Relaxed structures from a DFT study of the aqueous equilibrium [Mg(H2PO4)(H2O)5]⁺ ⇌ [Mg(HPO4)(H2O)5] + H⁺; ligand, in any protonation state: phosphate

They can include metastable forms and fragments. Learned potentials proposed many of the starting structures.

A dissolved species (12 H, 1 Mg, 9 O and 1 P atoms, charge +1, singlet), relaxed in B3LYP-D4 in a continuum of water:
23
pbc="F F F"
Mg -0.027 -0.548 -0.551
O -0.945 0.93 0.495
P -0.515 1.537 1.804
O -1.63 2.538 2.359
O 0.741 2.469 1.399
O -0.162 0.606 2.918
O 1.746 0.602 -0.573
O -0.46 0.313 -2.413
O -1.837 -1.595 -0.643
O 0.476 -1.508 1.264
O 0.978 -2.113 -1.499
H -1.95 3.191 1.713
H 1.215 2.863 2.152
H 2.598 0.161 -0.436
H 1.728 1.352 0.052
H -1.098 -0.112 -3.008
H 0.267 0.617 -2.979
H -2.014 -2.213 -1.37
H -2.662 -1.099 -0.515
H 1.376 -1.852 1.371
H 0.327 -0.896 2.027
H 0.881 -2.241 -2.455
H 0.968 -3.003 -1.112

A dissolved species (10 H, 1 Mg, 8 O and 1 P atoms, charge +1, singlet), relaxed in B3LYP-D4 in a continuum of water:
20
pbc="F F F"
Mg 0.715 0.179 0.417
O -1.125 -0.456 0.13
P -1.928 -0.905 -1.071
O -3.264 -0.024 -1.159
O -2.544 -2.354 -0.821
O -1.191 -0.946 -2.371
O 0.258 0.655 2.378
O 1.139 2.122 0.025
O 2.184 -1.012 1.139
O 1.27 -0.348 -1.502
H -3.104 0.934 -1.205
H -2.981 -2.474 0.04
H -0.628 0.986 2.594
H 0.873 1.152 2.94
H 1.177 2.839 0.677
H 1.523 2.466 -0.796
H 2.89 -1.405 0.603
H 2.463 -1.071 2.066
H 1.818 0.231 -2.052
H 0.455 -0.568 -2.029

A dissolved species (12 H, 1 Mg, 9 O and 1 P atoms, charge +1, singlet), relaxed in B3LYP-D4 in a continuum of water:
23
pbc="F F F"
Mg -0.574 0.054 0.559
O 1.283 0.613 -0.043
P 1.851 0.581 -1.437
O 2.112 -0.99 -1.709
O 3.291 1.27 -1.478
O 1.037 1.191 -2.531
O -0.98 1.884 1.489
O -0.314 -1.833 -0.37
O -1.366 0.87 -1.217
O -2.448 -0.655 1.155
O 0.214 -0.596 2.387
H -3.147 -0.015 1.364
H -0.346 -2.629 0.182
H -2.038 0.365 -1.7
H -0.254 -1.273 2.901
H -1.14 1.928 2.445
H 0.518 -1.894 -0.879
H 1.152 -0.839 2.424
H -2.88 -1.359 0.646
H -1.611 2.5 1.086
H 3.907 0.973 -0.786
H -0.648 1.06 -1.869
H 2.38 -1.205 -2.619

A dissolved species (12 H, 1 Mg, 9 O and 1 P atoms, charge +1, singlet), relaxed in B3LYP-D4 in a continuum of water:
23
pbc="F F F"
Mg -0.61 0.087 0.496
O 1.279 0.603 -0.047
P 1.889 0.561 -1.423
O 2.101 -1.016 -1.701
O 3.356 1.195 -1.409
O 1.135 1.21 -2.538
O -1.016 1.938 1.385
O -0.357 -1.812 -0.411
O -1.329 0.9 -1.311
O -2.533 -0.556 0.996
O 0.123 -0.551 2.353
H -2.755 -1.501 1.005
H -0.395 -2.6 0.152
H -1.983 0.392 -1.814
H -0.372 -1.203 2.874
H -1.081 2.012 2.35
H 0.484 -1.878 -0.904
H 1.052 -0.824 2.407
H -2.997 -0.169 1.755
H -1.724 2.497 1.028
H 3.935 0.864 -0.7
H -0.588 1.088 -1.937
H 2.385 -1.234 -2.606

A dissolved species (12 H, 1 Mg, 9 O and 1 P atoms, charge +1, singlet), relaxed in B3LYP-D4 in a continuum of water:
23
pbc="F F F"
Mg 0.662 0.311 -0.294
O -0.313 -0.542 1.273
P -1.482 -1.49 1.226
O -2.725 -0.544 0.81
O -1.826 -2.037 2.687
O -1.381 -2.674 0.322
O 1.56 1.219 -1.949
O -1.178 1.028 -1.063
O 0.987 2.028 0.864
O 0.458 -1.49 -1.365
O 2.544 -0.36 0.327
H -3.55 -1.022 0.618
H -1.884 -1.353 3.377
H -0.197 -2.09 -0.931
H 1.115 1.934 -2.431
H 2.496 1.47 -1.909
H -1.948 0.703 -0.555
H -1.3 1.987 -1.142
H 0.351 2.23 1.569
H 1.168 2.874 0.425
H 0.208 -1.447 -2.3
H 3.031 -1.002 -0.212
H 3.207 0.267 0.654

A dissolved species with 12 outer waters (36 H, 1 Mg, 21 O and 1 P atoms, charge +1, singlet), relaxed in B3LYP-D4 in a continuum of water:
59
pbc="F F F"
Mg -0.804 0.235 0.602
O 0.876 1.162 -0.179
P 1.15 1.448 -1.641
O 1.212 0.016 -2.335
O 2.568 2.115 -1.83
O 0.126 2.333 -2.309
O -1.427 2.029 1.474
O -0.165 -1.522 -0.437
O -1.95 0.773 -1.074
O -2.482 -0.708 1.384
O 0.278 -0.341 2.328
H -2.547 -1.682 1.548
H 0.504 -2.087 0.039
H -2.446 0.083 -1.585
H 0.103 -1.258 2.657
H -0.97 2.251 2.313
H 0.303 -1.19 -1.234
H 1.251 -0.266 2.207
H -2.933 -0.277 2.125
H -1.301 2.797 0.861
H 3.339 1.643 -1.37
H -1.494 1.343 -1.722
H 1.211 -0.006 -3.352
O -0.188 -2.94 2.988
H -0.151 -3.327 3.875
H -1.051 -3.215 2.593
O -1.024 3.987 -0.394
H -0.645 3.456 -1.134
H -1.851 4.353 -0.742
O 2.745 2.599 3.377
H 1.811 2.443 3.653
H 3.271 2.468 4.18
O 1.19 0.008 -4.934
H 0.682 0.844 -5.106
H 0.64 -0.708 -5.288
O 2.83 0.505 1.563
H 2.899 1.247 2.211
H 2.166 0.816 0.899
O -3.319 -1.165 -2.393
H -3.005 -1.998 -1.97
H -4.266 -1.118 -2.191
O -2.125 -3.283 -1.061
H -1.344 -2.69 -0.903
H -1.795 -4.023 -1.592
O 0.085 1.971 3.817
H 0.111 1.036 3.508
H -0.318 1.955 4.698
O 4.529 0.949 -0.545
H 4.061 0.7 0.291
H 4.805 0.11 -0.946
O -2.507 -3.414 1.626
H -2.436 -3.565 0.65
H -3.303 -3.879 1.925
O 1.579 -3.073 0.9
H 1.646 -3.961 0.517
H 1.04 -3.183 1.719
O -0.083 2.402 -5.007
H -1.024 2.365 -5.238
H -0.059 2.437 -4.016

A dissolved species (11 H, 1 Mg, 9 O and 1 P atoms, singlet), relaxed in B3LYP-D4 in a continuum of water:
22
pbc="F F F"
Mg -0.404 0.144 -0.429
O 0.015 -0.169 1.513
P 1.448 -0.411 2.02
O 2.008 -1.709 1.446
O 1.367 -0.562 3.642
O 2.33 0.809 1.804
O 0.787 -1.534 -0.922
O -2.054 -1.164 -0.487
O 1.214 1.515 -0.528
O -1.729 1.697 0.081
O -0.69 0.57 -2.465
H -1.977 -1.996 -0.981
H 1.756 1.383 0.303
H -1.518 0.298 -2.893
H 1.337 -1.74 -0.109
H -2.096 1.692 0.98
H -2.945 -0.829 -0.675
H 1.409 -1.462 -1.66
H -0.508 1.464 -2.794
H 0.884 -1.356 3.922
H 1.837 1.441 -1.266
H -2.471 1.919 -0.502

A dissolved species (9 H, 1 Mg, 8 O and 1 P atoms, singlet), relaxed in B3LYP-D4 in a continuum of water:
19
pbc="F F F"
Mg -0.111 0.396 -0.052
O 0.193 -0.858 1.618
P -0.774 -1.916 1.053
O -1.456 -1.216 -0.134
O 0.161 -3.04 0.288
O -1.647 -2.621 2.049
O -1.512 1.62 0.911
O -0.572 1.346 -1.837
O 1.25 -0.784 -1.207
O 1.375 1.751 0.471
H 2.191 -0.551 -1.172
H -1.479 2.584 0.809
H -0.944 2.241 -1.869
H 2.069 1.456 1.082
H 1.198 -1.714 -0.912
H 0.659 -3.601 0.903
H -2.448 1.379 0.822
H 1.832 2.258 -0.219
H 0.016 1.271 -2.605

A dissolved species (11 H, 1 Mg, 9 O and 1 P atoms, singlet), relaxed in B3LYP-D4 in a continuum of water:
22
pbc="F F F"
Mg -0.421 0.132 -0.429
O 0.049 -0.2 1.501
P 1.5 -0.414 1.966
O 2.063 -1.708 1.387
O 1.471 -0.549 3.591
O 2.356 0.817 1.71
O 0.808 -1.502 -0.963
O -2.056 -1.198 -0.443
O 1.197 1.497 -0.602
O -1.749 1.671 0.11
O -0.831 0.584 -2.44
H -1.971 -2.052 -0.897
H 0.97 2.435 -0.68
H -1.272 -0.082 -2.99
H 1.37 -1.722 -0.163
H -2.094 1.675 1.017
H -2.944 -0.873 -0.661
H 1.423 -1.4 -1.705
H -0.111 0.938 -2.986
H 1.012 -1.349 3.894
H 1.731 1.406 0.24
H -2.503 1.893 -0.458

A dissolved species (11 H, 1 Mg, 9 O and 1 P atoms, singlet), relaxed in B3LYP-D4 in a continuum of water:
22
pbc="F F F"
Mg -0.407 0.258 -0.397
O 0.089 -0.147 1.514
P 1.531 -0.48 1.934
O 2.005 -1.764 1.259
O 1.521 -0.724 3.547
O 2.457 0.711 1.742
O 0.771 -1.376 -1.066
O -2.151 -0.909 -0.227
O 1.242 1.577 -0.491
O -1.596 1.927 0.079
O -0.828 0.609 -2.424
H -2.54 -1.298 -1.026
H 1.83 1.386 0.296
H -0.675 -0.093 -3.076
H 0.296 -2.151 -1.402
H -2.556 1.902 -0.063
H -2.129 -1.626 0.427
H 1.286 -1.687 -0.263
H -1.662 1.031 -2.683
H 1.009 -1.507 3.806
H 1.816 1.555 -1.27
H -1.31 2.805 -0.217

A dissolved species (9 H, 1 Mg, 8 O and 1 P atoms, singlet), relaxed in B3LYP-D4 in a continuum of water:
19
pbc="F F F"
Mg -0.606 0.181 -0.451
O 0.095 -1.499 0.335
P 1.151 -1.596 1.453
O 0.87 -0.571 2.545
O 1.423 -3.005 1.904
O 2.546 -1.017 0.755
O -0.892 0.965 1.409
O 1.293 0.657 -1.071
O -2.114 -0.831 -1.355
O -1.287 1.847 -1.473
H 3.011 -1.703 0.248
H -0.226 0.472 1.993
H -0.792 1.912 1.586
H 1.609 1.565 -1.194
H 1.957 0.19 -0.512
H -2.231 -1.791 -1.288
H -2.72 -0.518 -2.043
H -0.851 2.702 -1.327
H -2.237 2.042 -1.517

A dissolved species (9 H, 1 Mg, 8 O and 1 P atoms, singlet), relaxed in B3LYP-D4 in a continuum of water:
19
pbc="F F F"
Mg 0.371 -0.102 0.048
O -1.401 0.176 -1.239
P -1.282 1.848 -1.034
O 0.2 1.828 -0.617
O -1.586 2.529 -2.336
O -2.207 2.169 0.129
O -0.838 0.435 1.704
O 1.558 -0.617 -1.581
O -0.005 -2.122 0.322
O 2.024 -0.013 1.272
H -1.367 -0.258 2.128
H 1.941 0.031 2.238
H -0.878 -2.472 0.079
H 2.059 0.08 -2.032
H 0.211 -2.532 1.175
H -1.487 1.102 1.348
H 2.839 -0.506 1.092
H 2.144 -1.389 -1.552
H -2.296 -0.185 -1.145

A dissolved species (9 H, 1 Mg, 8 O and 1 P atoms, singlet), relaxed in B3LYP-D4 in a continuum of water:
19
pbc="F F F"
Mg -0.234 0.729 0.236
O 0.274 -1.059 0.949
P 0.872 -2.121 0.002
O -0.153 -2.523 -1.053
O 2.216 -1.669 -0.546
O 1.224 -3.429 0.905
O -0.664 2.644 -0.414
O -1.419 -0.192 -1.161
O 1.68 0.939 -0.473
O -0.993 1.291 2.029
H 0.434 -3.863 1.267
H -1.533 3.04 -0.244
H -0.426 2.91 -1.317
H -1.556 0.175 -2.047
H -1.064 -1.126 -1.274
H 2.059 0.016 -0.591
H 1.897 1.446 -1.269
H -1.456 2.116 2.24
H -1.158 0.677 2.761

A dissolved species with 12 outer waters (35 H, 1 Mg, 21 O and 1 P atoms, singlet), relaxed in B3LYP-D4 in a continuum of water:
58
pbc="F F F"
Mg -0.648 0.619 -0.425
O -0.245 -0.188 1.418
P 1.138 -0.692 1.867
O 1.535 -1.947 1.089
O 1.023 -1.154 3.393
O 2.179 0.429 1.758
O 0.71 -0.828 -1.281
O -2.234 -0.632 -1.082
O 0.866 2.033 0.002
O -2.197 1.773 0.429
O -0.736 1.645 -2.232
H -1.987 -1.538 -1.38
H 1.506 1.59 0.611
H -1.4 1.484 -2.925
H 1.09 -1.36 -0.537
H -2.85 1.179 0.849
H -2.957 -0.714 -0.413
H 1.498 -0.488 -1.772
H 0.082 2.018 -2.626
H 0.735 -0.423 4.018
H 1.369 2.349 -0.777
H -2.73 2.284 -0.233
O 1.921 2.483 3.49
H 1.454 3.188 3.016
H 2.042 1.76 2.818
O -3.23 0.878 -3.161
H -2.999 0.199 -2.484
H -3.785 0.435 -3.819
O 4.244 0.02 0.022
H 4.364 -0.948 0.15
H 3.508 0.228 0.654
O -0.535 -3.753 0.735
H -0.754 -3.613 -0.208
H 0.23 -3.145 0.887
O 3.021 0.151 -2.355
H 3.545 0.106 -1.503
H 3.529 -0.343 -3.016
O 4.06 -2.707 0.6
H 4.021 -3.298 -0.167
H 3.112 -2.478 0.8
O 1.81 2.542 -2.585
H 2.284 3.252 -3.042
H 2.378 1.733 -2.642
O -2.109 -1.988 2.283
H -1.745 -2.74 1.763
H -1.461 -1.272 2.064
O 0.346 0.854 5.003
H 0.844 1.562 4.517
H -0.59 1.086 4.904
O -0.981 -2.892 -1.941
H -0.238 -2.247 -1.964
H -1.042 -3.277 -2.828
O -3.915 -0.464 1.03
H -3.401 -1.126 1.566
H -4.849 -0.706 1.103
O -3.77 2.984 -1.454
H -3.391 3.794 -1.827
H -3.665 2.303 -2.16
